Relaxed structures from a DFT study of a vacancy of O in Al2O3 (R-3c)

They can include metastable forms and reference structures, such as a clean host or a free molecule. Learned potentials proposed many of the starting structures, and made any amorphous part.

A periodic cell (Al76O113, charge +1, net moment 1 μB), relaxed in DD-r2SCAN (32.2% exact exchange):
189
Lattice="4.7188 10.8976 -4.2966 7.0782 -9.5354 -4.2966 -11.797 -1.3622 -4.2966" pbc="T T T"
O -0.721 -1.473 -11.813
O 1.645 0.117 -11.792
O -0.909 1.364 -11.814
Al -0.01 -0.004 -10.978
Al 2.303 1.436 -10.569
Al -0.004 -2.731 -10.508
Al -2.356 1.367 -10.502
O -1.639 -5.34 -9.668
O -3.805 -4.088 -9.669
O 0.913 -4.088 -9.662
O -1.635 -2.835 -9.667
O 3.072 -2.824 -9.66
O 0.729 -1.254 -9.664
O -3.992 -1.25 -9.661
O 5.388 -1.219 -9.659
O -1.439 0.001 -9.666
O 5.388 1.217 -9.673
O -3.994 1.254 -9.666
O 0.729 1.255 -9.669
O -1.636 2.837 -9.667
O 3.072 2.822 -9.673
O -3.805 4.09 -9.664
O 0.913 4.087 -9.671
O -1.637 5.341 -9.665
Al -0.006 -5.451 -8.831
Al -4.72 -5.448 -8.834
Al -2.357 -1.363 -8.828
Al 2.303 -1.437 -8.764
Al 7.091 -1.37 -8.829
Al -4.718 2.727 -8.829
Al -0.006 2.733 -8.826
Al 4.704 2.722 -8.833
Al -2.357 6.809 -8.834
Al -4.731 -8.167 -8.365
Al -2.359 -4.084 -8.358
Al 2.357 -4.116 -8.351
Al -0.009 0.006 -8.355
Al 9.44 0 -8.354
Al -2.364 4.09 -8.353
Al 2.351 4.089 -8.351
Al -4.724 8.173 -8.353
Al -4.715 0 -8.349
Al 4.793 -0.007 -8.289
O 3.98 1.443 -7.55
O -0.922 -9.551 -7.492
O -3.084 -8.266 -7.536
O -5.445 -6.697 -7.521
O -0.727 -6.705 -7.518
O 1.441 -5.46 -7.515
O -3.277 -5.441 -7.522
O -5.444 -4.193 -7.52
O -0.724 -4.202 -7.517
O 3.992 -4.196 -7.519
O -3.079 -2.613 -7.52
O 1.636 -2.634 -7.501
O 6.35 -2.605 -7.53
O -5.633 -1.362 -7.519
O -0.908 -1.363 -7.518
O 8.528 -1.366 -7.52
O 3.797 -1.348 -7.544
O -3.078 -0.108 -7.518
O 1.646 -0.117 -7.541
O 6.388 -0.109 -7.506
O -5.442 1.471 -7.517
O -0.722 1.475 -7.52
O 8.721 1.472 -7.515
O -3.274 2.728 -7.517
O 1.443 2.724 -7.52
O 6.155 2.708 -7.525
O -5.444 3.975 -7.517
O -0.726 3.981 -7.519
O 3.991 3.963 -7.521
O 8.712 3.974 -7.517
O -7.8 5.558 -7.519
O -3.087 5.572 -7.515
O 1.631 5.56 -7.52
O -5.634 6.812 -7.516
O -0.924 6.827 -7.511
O -3.099 8.092 -7.486
Al -7.082 -6.811 -6.683
Al -2.362 -6.783 -6.686
Al 2.359 -6.816 -6.678
Al -4.715 -2.723 -6.689
Al -0.011 -2.732 -6.672
Al 4.721 -2.732 -6.681
Al 9.439 -2.728 -6.685
Al -7.077 1.363 -6.685
Al -2.359 1.365 -6.682
Al 2.354 1.362 -6.684
Al 7.095 1.372 -6.667
Al -4.727 5.446 -6.685
Al 4.718 5.446 -6.683
Al -0.006 5.453 -6.683
Al -2.285 9.541 -6.747
Al 2.372 -9.531 -6.209
Al 0.003 -5.453 -6.204
Al 4.715 -5.452 -6.206
Al -4.725 -5.447 -6.209
Al -7.076 -1.363 -6.209
Al -2.357 -1.36 -6.207
Al 2.356 -1.362 -6.174
Al 7.089 -1.363 -6.197
Al -9.44 2.725 -6.21
Al -4.72 2.725 -6.207
Al -0.001 2.727 -6.205
Al 4.722 2.727 -6.202
Al -2.374 6.812 -6.202
Al 2.36 6.809 -6.209
Al 7.077 6.812 -6.203
O 3.075 -8.07 -5.364
O 0.908 -6.822 -5.369
O 5.629 -6.813 -5.371
O -1.636 -5.565 -5.37
O 3.078 -5.564 -5.369
O 7.798 -5.56 -5.375
O -8.713 -3.971 -5.362
O -3.996 -3.978 -5.371
O 0.722 -3.979 -5.367
O 5.44 -3.975 -5.374
O -6.167 -2.722 -5.364
O -1.445 -2.725 -5.37
O 3.275 -2.723 -5.373
O -8.713 -1.472 -5.366
O -3.993 -1.473 -5.376
O 0.721 -1.471 -5.369
O 5.439 -1.469 -5.381
O -6.358 0.106 -5.359
O -1.636 0.112 -5.37
O 3.084 0.109 -5.374
O -8.522 1.359 -5.367
O -3.805 1.365 -5.369
O 0.915 1.357 -5.377
O 5.631 1.36 -5.376
O -6.356 2.612 -5.367
O -1.636 2.616 -5.37
O 3.084 2.609 -5.379
O -3.997 4.201 -5.37
O 0.72 4.199 -5.371
O 5.443 4.196 -5.372
O 3.272 5.446 -5.373
O -1.452 5.457 -5.369
O 0.716 6.705 -5.376
O 5.441 6.701 -5.37
O 3.079 8.284 -5.37
O 0.902 9.534 -5.37
Al -9.443 -0.001 -4.566
Al 4.717 -8.175 -4.531
Al -2.356 -4.088 -4.534
Al 2.359 -4.092 -4.53
Al -4.708 0.002 -4.544
Al -0.003 0.001 -4.532
Al 4.721 0.001 -4.531
Al -2.357 4.086 -4.534
Al 2.359 4.085 -4.538
Al 4.717 8.171 -4.537
Al 2.354 -6.815 -4.054
Al -4.704 -2.735 -4.073
Al 0 -2.727 -4.052
Al 4.718 -2.725 -4.056
Al -7.076 1.367 -4.06
Al -2.357 1.365 -4.058
Al 2.359 1.361 -4.058
Al -0.001 5.447 -4.059
Al 4.717 5.447 -4.059
O 1.634 -5.343 -3.221
O -0.915 -4.091 -3.223
O 3.803 -4.086 -3.222
O -3.079 -2.836 -3.224
O 1.637 -2.835 -3.219
O -5.41 -1.254 -3.233
O -0.721 -1.253 -3.22
O 3.996 -1.252 -3.222
O -3.269 0.003 -3.221
O 1.447 0 -3.222
O -5.447 1.24 -3.211
O -0.722 1.252 -3.223
O 3.996 1.251 -3.222
O -3.086 2.834 -3.221
O 1.637 2.833 -3.225
O -0.917 4.088 -3.224
O 3.803 4.084 -3.223
O 1.635 5.339 -3.225
Al -2.357 -1.364 -2.388
Al 2.359 -1.362 -2.385
Al -0.002 2.726 -2.392
Al -0.004 -0.002 -1.911
O 0.914 -1.357 -1.066
O -1.641 -0.112 -1.073
O 0.72 1.47 -1.074

A periodic cell (Al76O113), relaxed in DD-r2SCAN (32.2% exact exchange):
189
Lattice="4.7188 10.8976 -4.2966 7.0782 -9.5354 -4.2966 -11.797 -1.3622 -4.2966" pbc="T T T"
O -0.723 -1.474 -11.816
O 1.635 0.108 -11.816
O -0.915 1.362 -11.815
Al -0.001 -0.001 -10.981
Al 0.004 -2.728 -10.505
Al -2.362 1.362 -10.503
Al 2.36 1.361 -10.504
O -1.637 -5.339 -9.667
O -3.805 -4.086 -9.668
O 0.913 -4.091 -9.666
O -1.635 -2.835 -9.668
O 3.081 -2.841 -9.665
O -3.995 -1.252 -9.667
O 0.723 -1.254 -9.667
O 5.441 -1.252 -9.668
O -1.446 0 -9.666
O 3.272 -0.002 -9.668
O -3.998 1.253 -9.664
O 0.723 1.251 -9.668
O 5.44 1.254 -9.668
O -1.636 2.833 -9.666
O 3.081 2.835 -9.667
O -3.804 4.084 -9.663
O 0.912 4.089 -9.667
O -1.636 5.338 -9.666
Al 0.001 -5.452 -8.831
Al -4.719 -5.448 -8.83
Al -2.358 -1.365 -8.834
Al 2.361 -1.365 -8.832
Al 7.078 -1.36 -8.834
Al -4.724 2.725 -8.815
Al 0.002 2.725 -8.833
Al 4.718 2.724 -8.831
Al -2.357 6.812 -8.829
Al -4.72 -8.174 -8.353
Al -2.359 -4.087 -8.356
Al 2.357 -4.088 -8.355
Al -4.72 -0.002 -8.357
Al 0.003 -0.002 -8.358
Al 4.718 0 -8.358
Al 9.437 0 -8.356
Al -2.359 4.087 -8.355
Al 2.36 4.089 -8.355
Al -4.719 8.169 -8.353
O -0.916 -9.535 -7.519
O -3.084 -8.284 -7.518
O -5.443 -6.701 -7.518
O -0.725 -6.701 -7.518
O -3.274 -5.448 -7.519
O 1.444 -5.447 -7.517
O -5.443 -4.196 -7.519
O -0.724 -4.196 -7.518
O 3.995 -4.199 -7.517
O -3.083 -2.612 -7.521
O 1.635 -2.614 -7.518
O 6.354 -2.615 -7.519
O -5.634 -1.363 -7.521
O -0.915 -1.359 -7.518
O 3.805 -1.363 -7.519
O 8.524 -1.362 -7.52
O -3.085 -0.106 -7.514
O 1.637 -0.11 -7.519
O 6.355 -0.11 -7.52
O -5.442 1.462 -7.517
O -0.717 1.472 -7.519
O 3.995 1.472 -7.519
O 8.714 1.472 -7.519
O -3.267 2.713 -7.514
O 1.446 2.725 -7.519
O 6.164 2.724 -7.519
O -5.44 3.963 -7.518
O -0.724 3.975 -7.516
O 3.995 3.977 -7.518
O 8.714 3.976 -7.519
O -7.801 5.557 -7.519
O -3.082 5.555 -7.516
O 1.634 5.561 -7.519
O -5.632 6.804 -7.517
O -0.914 6.816 -7.52
O -3.083 8.062 -7.518
Al -7.079 -6.812 -6.681
Al -2.361 -6.811 -6.682
Al 2.358 -6.809 -6.681
Al -4.721 -2.723 -6.682
Al -0.002 -2.724 -6.682
Al 4.718 -2.724 -6.683
Al 9.437 -2.725 -6.683
Al -7.08 1.363 -6.682
Al -2.345 1.36 -6.691
Al 2.36 1.362 -6.683
Al 7.077 1.363 -6.683
Al -4.722 5.425 -6.683
Al 4.718 5.449 -6.68
Al -0.002 5.453 -6.684
Al -2.355 9.537 -6.687
Al 2.354 -9.536 -6.223
Al -4.719 -5.445 -6.206
Al -0.002 -5.448 -6.206
Al 4.719 -5.447 -6.205
Al -7.078 -1.36 -6.206
Al -2.364 -1.363 -6.209
Al 2.359 -1.362 -6.208
Al 7.077 -1.362 -6.208
Al -9.438 2.724 -6.206
Al -4.683 2.653 -6.158
Al 0.003 2.726 -6.209
Al 4.719 2.724 -6.207
Al -2.363 6.81 -6.207
Al 2.359 6.811 -6.207
Al 7.079 6.808 -6.204
O 3.08 -8.064 -5.373
O 0.912 -6.809 -5.369
O 5.631 -6.812 -5.372
O -1.639 -5.557 -5.37
O 3.082 -5.559 -5.371
O 7.799 -5.559 -5.371
O -8.714 -3.978 -5.369
O -3.997 -3.97 -5.373
O 0.721 -3.975 -5.369
O 5.442 -3.976 -5.37
O -6.165 -2.721 -5.371
O -1.448 -2.721 -5.371
O 3.272 -2.725 -5.37
O -8.715 -1.474 -5.37
O -3.996 -1.46 -5.375
O 0.72 -1.47 -5.371
O 5.441 -1.473 -5.371
O -6.359 0.114 -5.373
O -1.651 0.119 -5.372
O 3.08 0.11 -5.371
O -8.528 1.362 -5.37
O 0.91 1.362 -5.371
O 5.631 1.36 -5.372
O -6.359 2.61 -5.368
O -1.651 2.606 -5.37
O 3.08 2.614 -5.371
O -3.996 4.185 -5.366
O 0.721 4.196 -5.37
O 5.44 4.194 -5.369
O -1.447 5.447 -5.371
O 3.272 5.449 -5.37
O 0.722 6.701 -5.371
O 5.442 6.699 -5.37
O 3.082 8.284 -5.371
O 0.914 9.538 -5.375
Al -4.683 0.071 -4.583
Al 4.715 -8.174 -4.535
Al -2.364 -4.083 -4.534
Al 2.358 -4.087 -4.532
Al -9.439 -0.002 -4.534
Al 0.002 0 -4.532
Al 4.718 0 -4.534
Al -2.364 4.088 -4.532
Al 2.359 4.087 -4.534
Al 4.719 8.17 -4.533
Al 2.358 -6.812 -4.058
Al -4.724 -2.702 -4.058
Al -0.001 -2.725 -4.058
Al 4.718 -2.724 -4.058
Al -7.08 1.36 -4.059
Al -2.346 1.365 -4.051
Al 2.36 1.363 -4.058
Al -0.001 5.449 -4.059
Al 4.723 5.445 -4.054
O 1.636 -5.339 -3.221
O -0.915 -4.086 -3.222
O 3.805 -4.087 -3.221
O -3.084 -2.83 -3.224
O 1.636 -2.834 -3.222
O 3.995 -1.252 -3.222
O -5.441 -1.239 -3.223
O -0.724 -1.249 -3.225
O -3.268 0.012 -3.227
O 1.446 -0.001 -3.222
O -5.443 1.262 -3.224
O -0.718 1.253 -3.222
O 3.995 1.252 -3.223
O -3.085 2.83 -3.228
O 1.635 2.834 -3.222
O -0.916 4.084 -3.224
O 3.803 4.085 -3.222
O 1.635 5.338 -3.222
Al -2.36 -1.362 -2.386
Al 2.361 -1.364 -2.384
Al 0.002 2.726 -2.383
Al 0.002 -0.001 -1.908
O 0.913 -1.364 -1.073
O -1.636 -0.109 -1.075
O 0.722 1.472 -1.073

A periodic cell (Al76O113, charge +2), relaxed in r2SCAN:
189
Lattice="4.7594 10.9914 -4.332 7.1392 -9.6175 -4.332 -11.8986 -1.3739 -4.332" pbc="T T T"
O -0.721 -1.485 -11.906
O 1.671 0.137 -11.856
O -0.909 1.382 -11.911
Al -0.016 -0.005 -11.07
Al 2.239 1.577 -10.744
Al -0.005 -2.763 -10.599
Al -2.37 1.385 -10.585
O -3.837 -4.119 -9.753
O 5.39 1.199 -9.757
O 0.754 1.272 -9.752
O 3.085 2.839 -9.761
O 0.92 4.125 -9.759
O -1.656 -5.387 -9.75
O 0.922 -4.127 -9.734
O -1.644 -2.857 -9.747
O 3.087 -2.843 -9.728
O -4.02 -1.257 -9.735
O 0.756 -1.271 -9.738
O 5.392 -1.205 -9.732
O -1.436 0.003 -9.744
O -4.024 1.266 -9.743
O -1.647 2.864 -9.746
O -3.836 4.127 -9.739
O -1.653 5.388 -9.742
Al -4.764 -5.487 -8.916
Al -0.016 -5.502 -8.906
Al -2.372 -1.374 -8.9
Al 7.168 -1.389 -8.9
Al 4.733 2.738 -8.912
Al -4.757 2.752 -8.901
Al -0.01 2.767 -8.895
Al -2.374 6.863 -8.911
Al 2.239 -1.579 -8.747
Al -4.794 -8.221 -8.453
Al 2.379 -4.206 -8.408
Al -2.378 -4.11 -8.43
Al -4.749 0.001 -8.409
Al -0.014 0.009 -8.419
Al 9.527 0 -8.418
Al -2.387 4.129 -8.417
Al 2.365 4.125 -8.415
Al -4.768 8.248 -8.415
Al 4.893 -0.016 -8.298
O -3.123 -8.278 -7.645
O -0.738 -6.765 -7.579
O -5.499 -6.746 -7.588
O -3.314 -5.469 -7.59
O 1.448 -5.53 -7.57
O -5.494 -4.222 -7.585
O -0.735 -4.247 -7.575
O 4.025 -4.237 -7.579
O -3.101 -2.631 -7.584
O 6.402 -2.621 -7.6
O -5.68 -1.372 -7.58
O -0.905 -1.379 -7.579
O 3.812 -1.357 -7.638
O 8.608 -1.38 -7.584
O -3.096 -0.106 -7.581
O 1.673 -0.138 -7.635
O 6.478 -0.11 -7.554
O 3.996 1.423 -7.646
O -5.487 1.481 -7.577
O -0.723 1.49 -7.586
O 8.805 1.486 -7.572
O 1.455 2.744 -7.585
O 6.201 2.716 -7.589
O -3.302 2.754 -7.576
O -5.492 4.008 -7.577
O -0.734 4.019 -7.581
O 4.023 3.983 -7.585
O 8.786 4.005 -7.578
O -7.865 5.606 -7.581
O -3.117 5.633 -7.571
O 1.641 5.608 -7.584
O -5.682 6.875 -7.573
O -0.941 6.899 -7.568
O -0.949 -9.639 -7.521
O 1.638 -2.718 -7.515
O -3.145 8.191 -7.512
Al -2.248 9.629 -6.86
Al -2.385 -6.79 -6.752
Al -4.751 -2.744 -6.751
Al -7.147 -6.869 -6.74
Al 2.381 -6.886 -6.727
Al -0.031 -2.772 -6.707
Al 4.765 -2.762 -6.739
Al 9.522 -2.754 -6.747
Al -7.138 1.376 -6.745
Al -2.377 1.38 -6.738
Al 2.373 1.369 -6.744
Al 7.172 1.393 -6.71
Al -4.773 5.491 -6.743
Al -0.011 5.504 -6.741
Al 4.758 5.489 -6.74
Al 2.407 -9.613 -6.26
Al -4.775 -5.489 -6.263
Al 4.751 -5.501 -6.255
Al -7.134 -1.376 -6.26
Al -2.376 -1.368 -6.256
Al -4.761 2.746 -6.256
Al -9.525 2.752 -6.266
Al 0.002 2.751 -6.252
Al 2.382 6.866 -6.258
Al 0.009 -5.507 -6.246
Al 2.376 -1.378 -6.178
Al 7.16 -1.373 -6.239
Al 4.769 2.756 -6.245
Al -2.404 6.874 -6.244
Al 7.138 6.872 -6.246
O 3.096 -8.147 -5.402
O 0.911 -6.894 -5.41
O 5.673 -6.874 -5.419
O -1.65 -5.616 -5.413
O 3.101 -5.618 -5.412
O 7.855 -5.601 -5.434
O -8.787 -3.998 -5.397
O -4.031 -4.013 -5.417
O 0.721 -4.023 -5.395
O 5.484 -4.006 -5.423
O -6.223 -2.743 -5.401
O -1.459 -2.749 -5.41
O 3.306 -2.749 -5.415
O -8.786 -1.483 -5.405
O -4.025 -1.487 -5.427
O 0.726 -1.486 -5.409
O 5.481 -1.477 -5.438
O -6.417 0.103 -5.391
O -1.649 0.113 -5.415
O 3.115 0.108 -5.422
O -8.593 1.371 -5.414
O -3.837 1.378 -5.413
O 0.928 1.36 -5.432
O 5.679 1.37 -5.426
O -6.411 2.631 -5.408
O -1.647 2.637 -5.416
O 3.113 2.624 -5.431
O -4.029 4.236 -5.412
O 0.725 4.236 -5.417
O 5.492 4.232 -5.416
O -1.468 5.51 -5.414
O 3.302 5.49 -5.42
O 0.719 6.764 -5.425
O 5.488 6.759 -5.412
O 3.106 8.356 -5.414
O 0.904 9.615 -5.413
Al 4.756 -8.248 -4.568
Al -2.376 -4.125 -4.571
Al 2.377 -4.136 -4.563
Al -9.526 0.002 -4.649
Al -4.739 0.002 -4.591
Al -0.005 0.001 -4.569
Al 4.767 0.003 -4.567
Al -2.37 4.118 -4.575
Al 2.38 4.118 -4.582
Al 4.759 8.24 -4.578
Al 2.369 -6.879 -4.08
Al -4.732 -2.768 -4.116
Al 0 -2.755 -4.07
Al 4.757 -2.749 -4.085
Al -7.135 1.382 -4.09
Al -2.375 1.377 -4.089
Al 2.382 1.372 -4.09
Al -0.001 5.492 -4.093
Al 4.758 5.494 -4.091
O -3.102 -2.862 -3.252
O -5.423 -1.267 -3.272
O -0.725 1.262 -3.252
O 1.652 2.856 -3.257
O -0.929 4.124 -3.256
O 3.835 4.118 -3.252
O 1.649 5.385 -3.257
O 1.648 -5.394 -3.243
O -0.925 -4.132 -3.246
O 3.832 -4.12 -3.246
O 1.652 -2.86 -3.239
O -0.724 -1.265 -3.243
O 4.031 -1.261 -3.249
O -3.292 0.004 -3.246
O 1.462 -0.001 -3.248
O -5.498 1.238 -3.227
O 4.032 1.262 -3.248
O -3.114 2.855 -3.246
Al -2.374 -1.378 -2.411
Al 2.38 -1.374 -2.406
Al -0.003 2.752 -2.426
Al -0.008 -0.002 -1.927
O 0.925 -1.36 -1.064
O -1.656 -0.115 -1.079
O 0.722 1.483 -1.086

A periodic cell (Al76O113, charge +1, net moment 1 μB), relaxed in r2SCAN:
189
Lattice="4.7594 10.9914 -4.332 7.1392 -9.6175 -4.332 -11.8986 -1.3739 -4.332" pbc="T T T"
O -0.727 -1.486 -11.91
O 1.659 0.117 -11.889
O -0.917 1.376 -11.911
Al -0.01 -0.004 -11.07
Al 2.324 1.447 -10.654
Al -0.004 -2.755 -10.592
Al -2.376 1.379 -10.586
O 5.435 1.229 -9.752
O 3.099 2.847 -9.752
O 0.921 4.123 -9.751
O -1.653 -5.386 -9.748
O -3.838 -4.123 -9.749
O 0.922 -4.123 -9.742
O -1.649 -2.859 -9.747
O 3.099 -2.848 -9.739
O -4.027 -1.261 -9.741
O 0.735 -1.265 -9.743
O 5.435 -1.23 -9.739
O -1.452 0.001 -9.745
O -4.029 1.264 -9.746
O 0.735 1.266 -9.749
O -1.65 2.861 -9.746
O -3.838 4.125 -9.743
O -1.652 5.386 -9.744
Al -4.761 -5.495 -8.908
Al -0.006 -5.497 -8.906
Al -2.377 -1.375 -8.903
Al 7.153 -1.381 -8.902
Al -4.759 2.75 -8.904
Al 4.744 2.745 -8.908
Al -0.005 2.756 -8.901
Al -2.377 6.867 -8.909
Al 2.324 -1.448 -8.838
Al -4.772 -8.237 -8.432
Al 2.378 -4.151 -8.417
Al -2.379 -4.119 -8.425
Al -4.756 0 -8.415
Al -0.009 0.006 -8.421
Al 4.832 -0.009 -8.357
Al 9.522 0 -8.42
Al -2.384 4.125 -8.42
Al 2.371 4.124 -8.418
Al -4.765 8.244 -8.419
O -0.929 -9.633 -7.557
O -3.11 -8.338 -7.597
O -5.492 -6.755 -7.583
O -0.733 -6.763 -7.58
O -3.306 -5.488 -7.584
O 1.454 -5.507 -7.577
O -5.49 -4.229 -7.582
O -0.73 -4.238 -7.579
O 4.027 -4.233 -7.58
O 1.65 -2.655 -7.563
O -3.106 -2.635 -7.582
O 6.405 -2.628 -7.591
O -5.681 -1.373 -7.581
O -0.916 -1.375 -7.58
O 3.831 -1.36 -7.604
O 8.601 -1.377 -7.582
O -3.104 -0.109 -7.58
O 1.66 -0.117 -7.603
O 6.441 -0.11 -7.568
O -5.488 1.483 -7.579
O -0.728 1.488 -7.582
O 4.013 1.454 -7.614
O 8.795 1.485 -7.577
O 1.455 2.747 -7.582
O 6.208 2.731 -7.587
O -3.303 2.751 -7.578
O -5.491 4.009 -7.579
O -0.733 4.015 -7.58
O 4.026 3.997 -7.583
O 8.787 4.008 -7.579
O -7.868 5.606 -7.581
O -3.114 5.621 -7.577
O 1.645 5.608 -7.582
O -5.683 6.871 -7.577
O -0.932 6.885 -7.573
O -3.126 8.162 -7.546
Al -2.307 9.625 -6.803
Al -7.143 -6.87 -6.74
Al 2.379 -6.874 -6.735
Al -2.383 -6.842 -6.744
Al -0.011 -2.755 -6.729
Al 4.763 -2.756 -6.737
Al 9.52 -2.752 -6.742
Al -4.756 -2.747 -6.746
Al -7.138 1.374 -6.743
Al -2.379 1.377 -6.739
Al 2.375 1.374 -6.741
Al 7.155 1.384 -6.724
Al -4.768 5.493 -6.742
Al -0.007 5.5 -6.74
Al 4.758 5.493 -6.74
Al 2.393 -9.614 -6.258
Al -4.765 -5.494 -6.258
Al 0.003 -5.499 -6.253
Al 4.756 -5.499 -6.254
Al -7.137 -1.375 -6.258
Al -2.377 -1.372 -6.256
Al -9.521 2.749 -6.26
Al -4.76 2.748 -6.256
Al -0.001 2.75 -6.254
Al 4.763 2.751 -6.251
Al -2.395 6.871 -6.252
Al 2.38 6.868 -6.258
Al 7.138 6.871 -6.252
Al 2.376 -1.374 -6.222
Al 7.149 -1.375 -6.246
O 3.101 -8.14 -5.408
O 0.916 -6.881 -5.413
O 5.678 -6.872 -5.415
O -1.651 -5.613 -5.414
O 3.105 -5.612 -5.413
O 7.865 -5.608 -5.419
O -8.788 -4.005 -5.406
O -4.03 -4.012 -5.415
O 0.728 -4.013 -5.411
O 5.487 -4.009 -5.418
O -6.22 -2.745 -5.408
O -1.457 -2.749 -5.414
O 3.303 -2.747 -5.417
O -8.788 -1.485 -5.41
O -4.028 -1.486 -5.42
O 0.728 -1.484 -5.413
O 5.486 -1.482 -5.425
O -6.413 0.108 -5.404
O -1.651 0.113 -5.414
O 3.111 0.11 -5.418
O -8.595 1.371 -5.412
O -3.838 1.377 -5.414
O 0.923 1.369 -5.422
O 5.679 1.372 -5.421
O -6.41 2.634 -5.412
O -1.65 2.638 -5.414
O 3.11 2.631 -5.423
O -4.031 4.237 -5.414
O 0.726 4.235 -5.415
O 5.489 4.232 -5.416
O -1.464 5.504 -5.414
O 3.3 5.493 -5.418
O 0.722 6.763 -5.42
O 5.487 6.758 -5.414
O 3.105 8.355 -5.415
O 0.91 9.616 -5.414
Al 4.758 -8.246 -4.571
Al -2.376 -4.124 -4.574
Al 2.379 -4.127 -4.57
Al -9.524 -0.001 -4.606
Al -4.749 0.002 -4.583
Al -0.003 0.001 -4.572
Al 4.762 0.001 -4.571
Al -2.377 4.122 -4.574
Al 2.379 4.12 -4.577
Al 4.758 8.242 -4.576
Al 2.374 -6.874 -4.086
Al -4.745 -2.758 -4.104
Al 0 -2.751 -4.083
Al 4.759 -2.748 -4.087
Al -7.136 1.38 -4.092
Al -2.377 1.376 -4.089
Al 2.38 1.373 -4.09
Al -0.001 5.493 -4.091
Al 4.757 5.495 -4.091
O -3.105 -2.86 -3.251
O -5.458 -1.265 -3.26
O 1.651 2.857 -3.251
O -0.925 4.123 -3.25
O 1.649 5.384 -3.252
O 1.648 -5.389 -3.247
O -0.923 -4.127 -3.249
O 3.835 -4.121 -3.248
O 1.652 -2.859 -3.246
O -0.727 -1.264 -3.247
O 4.03 -1.262 -3.249
O -3.298 0.002 -3.247
O 1.459 0 -3.248
O -5.494 1.251 -3.237
O -0.728 1.263 -3.249
O 4.031 1.262 -3.248
O -3.112 2.858 -3.247
O 3.836 4.119 -3.25
Al -2.377 -1.376 -2.41
Al 2.379 -1.374 -2.407
Al -0.002 2.749 -2.414
Al -0.004 -0.002 -1.925
O 0.923 -1.369 -1.075
O -1.655 -0.113 -1.081
O 0.726 1.482 -1.083
